Relaxed crystal structures

YCu3Ge2 (P6/mmm), relaxed in r2SCAN:
{"group": "P6/mmm", "cell": {"a": 5.347, "c": 3.858}, "sites": [["Y", "1a", 0, 0, 0], ["Cu", "3g", 0.5, 0, 0.5], ["Ge", "2c", "1/3", "2/3", 0]]}

YCu3Ge2 (P4/nmm), relaxed in r2SCAN:
{"group": "P4/nmm", "origin": 2, "cell": {"a": 4.034, "c": 23.36}, "sites": [["Cu", "2c", 0.25, 0.25, -0.0002], ["Cu", "4f", 0.75, 0.25, 0.0625], ["Ge", "2c", 0.25, 0.25, 0.1186], ["Y", "2c", 0.25, 0.25, 0.8291], ["Ge", "2c", 0.25, 0.25, 0.2235], ["Cu", "4f", 0.75, 0.25, 0.2809], ["Ge", "2c", 0.25, 0.25, 0.6621], ["Y", "2c", 0.25, 0.25, 0.3906], ["Ge", "2c", 0.25, 0.25, 0.5569], ["Cu", "2b", 0.75, 0.25, 0.5]]}

YCu3Ge2 (P-3m1), relaxed in r2SCAN:
{"group": "P-3m1", "cell": {"a": 4.084, "c": 6.616}, "sites": [["Y", "1a", 0, 0, 0], ["Cu", "1b", 0, 0, 0.5], ["Cu", "2d", "1/3", "2/3", 0.658], ["Ge", "2d", "1/3", "2/3", 0.2719]]}

YCu3Ge2 (P4/nmm), relaxed in r2SCAN:
{"group": "P4/nmm", "origin": 2, "cell": {"a": 4.037, "c": 69.957}, "sites": [["Cu", "2c", 0.25, 0.25, 0.0001], ["Cu", "4f", 0.75, 0.25, 0.0202], ["Cu", "2c", 0.25, 0.25, 0.0402], ["Cu", "2c", 0.25, 0.25, 0.9598], ["Cu", "4f", 0.75, 0.25, 0.0613], ["Ge", "2c", 0.25, 0.25, 0.0798], ["Y", "2c", 0.25, 0.25, 0.9027], ["Ge", "2c", 0.25, 0.25, 0.1149], ["Cu", "4f", 0.75, 0.25, 0.134], ["Ge", "2c", 0.25, 0.25, 0.847], ["Y", "2c", 0.25, 0.25, 0.1707], ["Ge", "2c", 0.25, 0.25, 0.8119], ["Cu", "4f", 0.75, 0.25, 0.2072], ["Ge", "2c", 0.25, 0.25, 0.2263], ["Y", "2c", 0.25, 0.25, 0.7562], ["Ge", "2c", 0.25, 0.25, 0.2613], ["Cu", "4f", 0.75, 0.25, 0.2804], ["Ge", "2c", 0.25, 0.25, 0.7005], ["Y", "2c", 0.25, 0.25, 0.317], ["Ge", "2c", 0.25, 0.25, 0.6655], ["Cu", "4f", 0.75, 0.25, 0.3536], ["Ge", "2c", 0.25, 0.25, 0.3727], ["Y", "2c", 0.25, 0.25, 0.6098], ["Ge", "2c", 0.25, 0.25, 0.4077], ["Cu", "4f", 0.75, 0.25, 0.4268], ["Ge", "2c", 0.25, 0.25, 0.5541], ["Y", "2c", 0.25, 0.25, 0.4634], ["Ge", "2c", 0.25, 0.25, 0.5191], ["Cu", "2b", 0.75, 0.25, 0.5]]}

YCu3Ge2 (Cmcm), relaxed in r2SCAN:
{"group": "Cmcm", "cell": {"a": 4.041, "b": 23.349, "c": 4.037}, "sites": [["Cu", "4c", 0, 0.5328, 0.25], ["Cu", "4c", 0, 0.9668, 0.25], ["Ge", "4c", 0, 0.0876, 0.25], ["Y", "4c", 0, 0.3601, 0.25], ["Ge", "4c", 0, 0.1935, 0.25], ["Cu", "4c", 0, 0.7499, 0.25]]}

YCu3Ge2 (Pmmn), relaxed in r2SCAN:
{"group": "Pmmn", "origin": 2, "cell": {"a": 10.963, "b": 3.977, "c": 13.125}, "sites": [["Y", "2b", 0.25, 0.75, 0.9809], ["Y", "4f", 0.5618, 0.25, 0.2937], ["Ge", "2a", 0.25, 0.25, 0.6276], ["Ge", "2a", 0.25, 0.25, 0.1571], ["Ge", "4f", 0.434, 0.25, 0.8877], ["Ge", "4f", 0.602, 0.25, 0.6117], ["Cu", "2a", 0.25, 0.25, 0.8018], ["Cu", "4f", 0.4179, 0.25, 0.5042], ["Cu", "4f", 0.4489, 0.25, 0.0727], ["Cu", "4f", 0.6304, 0.25, 0.7965], ["Cu", "2a", 0.25, 0.25, 0.3546], ["Cu", "2b", 0.25, 0.75, 0.5232]]}

YCu3As2 (Pmmn), no spin, relaxed in r2SCAN:
{"group": "Pmmn", "origin": 2, "cell": {"a": 11.404, "b": 3.929, "c": 13.037}, "sites": [["Y", "2b", 0.25, 0.75, 0.9747], ["Y", "4f", 0.5733, 0.25, 0.2971], ["As", "2a", 0.25, 0.25, 0.6191], ["As", "2a", 0.25, 0.25, 0.1472], ["As", "4f", 0.4289, 0.25, 0.8832], ["As", "4f", 0.5888, 0.25, 0.6159], ["Cu", "2a", 0.25, 0.25, 0.7965], ["Cu", "4f", 0.4153, 0.25, 0.4985], ["Cu", "4f", 0.4512, 0.25, 0.0715], ["Cu", "4f", 0.6278, 0.25, 0.7999], ["Cu", "2a", 0.25, 0.25, 0.336], ["Cu", "2b", 0.25, 0.75, 0.5049]]}

YCu3As2 (P4/nmm), no spin, relaxed in r2SCAN:
{"group": "P4/nmm", "origin": 2, "cell": {"a": 3.831, "c": 80.686}, "sites": [["Cu", "2c", 0.25, 0.25, 0.0001], ["Cu", "4f", 0.75, 0.25, 0.0196], ["Cu", "2c", 0.25, 0.25, 0.0393], ["Cu", "2c", 0.25, 0.25, 0.9609], ["Cu", "4f", 0.75, 0.25, 0.0592], ["As", "2c", 0.25, 0.25, 0.0777], ["Y", "2c", 0.25, 0.25, 0.9042], ["As", "2c", 0.25, 0.25, 0.113], ["Cu", "4f", 0.75, 0.25, 0.1321], ["As", "2c", 0.25, 0.25, 0.849], ["Y", "2c", 0.25, 0.25, 0.169], ["As", "2c", 0.25, 0.25, 0.8134], ["Cu", "4f", 0.75, 0.25, 0.2056], ["As", "2c", 0.25, 0.25, 0.2246], ["Y", "2c", 0.25, 0.25, 0.7575], ["As", "2c", 0.25, 0.25, 0.2602], ["Cu", "4f", 0.75, 0.25, 0.2792], ["As", "2c", 0.25, 0.25, 0.7018], ["Y", "2c", 0.25, 0.25, 0.316], ["As", "2c", 0.25, 0.25, 0.6662], ["Cu", "4f", 0.75, 0.25, 0.3528], ["As", "2c", 0.25, 0.25, 0.3718], ["Y", "2c", 0.25, 0.25, 0.6104], ["As", "2c", 0.25, 0.25, 0.4074], ["Cu", "4f", 0.75, 0.25, 0.4264], ["As", "2c", 0.25, 0.25, 0.5546], ["Y", "2c", 0.25, 0.25, 0.4632], ["As", "2c", 0.25, 0.25, 0.519], ["Cu", "2b", 0.75, 0.25, 0.5]]}

YCu3Ge2 (I4/mmm), relaxed in r2SCAN:
{"group": "I4/mmm", "cell": {"a": 4.036, "c": 139.952}, "sites": [["Cu", "2a", 0, 0, 0], ["Cu", "2b", 0, 0, 0.5], ["Cu", "8g", 0, 0.5, 0.0101], ["Cu", "4e", 0, 0, 0.0201], ["Cu", "4e", 0, 0, 0.4798], ["Cu", "8g", 0, 0.5, 0.0307], ["Ge", "4e", 0, 0, 0.0399], ["Y", "4e", 0, 0, 0.4513], ["Ge", "4e", 0, 0, 0.0575], ["Cu", "8g", 0, 0.5, 0.067], ["Ge", "4e", 0, 0, 0.4235], ["Y", "4e", 0, 0, 0.0854], ["Ge", "4e", 0, 0, 0.4059], ["Cu", "8g", 0, 0.5, 0.1036], ["Ge", "4e", 0, 0, 0.1131], ["Y", "4e", 0, 0, 0.3781], ["Ge", "4e", 0, 0, 0.1307], ["Cu", "8g", 0, 0.5, 0.1402], ["Ge", "4e", 0, 0, 0.3503], ["Y", "4e", 0, 0, 0.1585], ["Ge", "4e", 0, 0, 0.3327], ["Cu", "8g", 0, 0.5, 0.1768], ["Ge", "4e", 0, 0, 0.1863], ["Y", "4e", 0, 0, 0.3049], ["Ge", "4e", 0, 0, 0.2039], ["Cu", "8g", 0, 0.5, 0.2134], ["Ge", "4e", 0, 0, 0.2771], ["Y", "4e", 0, 0, 0.2317], ["Ge", "4e", 0, 0, 0.2595], ["Cu", "4d", 0, 0.5, 0.25]]}

YCu3Ge2 (Cmcm), relaxed in r2SCAN:
{"group": "Cmcm", "cell": {"a": 4.031, "b": 70.141, "c": 4.031}, "sites": [["Y", "4c", 0, 0.0674, 0.25], ["Y", "4c", 0, 0.2136, 0.25], ["Y", "4c", 0, 0.3595, 0.25], ["Cu", "4c", 0, 0.0099, 0.25], ["Cu", "4c", 0, 0.4901, 0.25], ["Cu", "4c", 0, 0.5311, 0.25], ["Cu", "4c", 0, 0.604, 0.25], ["Cu", "4c", 0, 0.677, 0.25], ["Cu", "4c", 0, 0.75, 0.25], ["Cu", "4c", 0, 0.823, 0.25], ["Cu", "4c", 0, 0.8961, 0.25], ["Cu", "4c", 0, 0.9687, 0.25], ["Ge", "4c", 0, 0.1229, 0.25], ["Ge", "4c", 0, 0.1579, 0.25], ["Ge", "4c", 0, 0.2691, 0.25], ["Ge", "4c", 0, 0.304, 0.25], ["Ge", "4c", 0, 0.4151, 0.25], ["Ge", "4c", 0, 0.4503, 0.25]]}
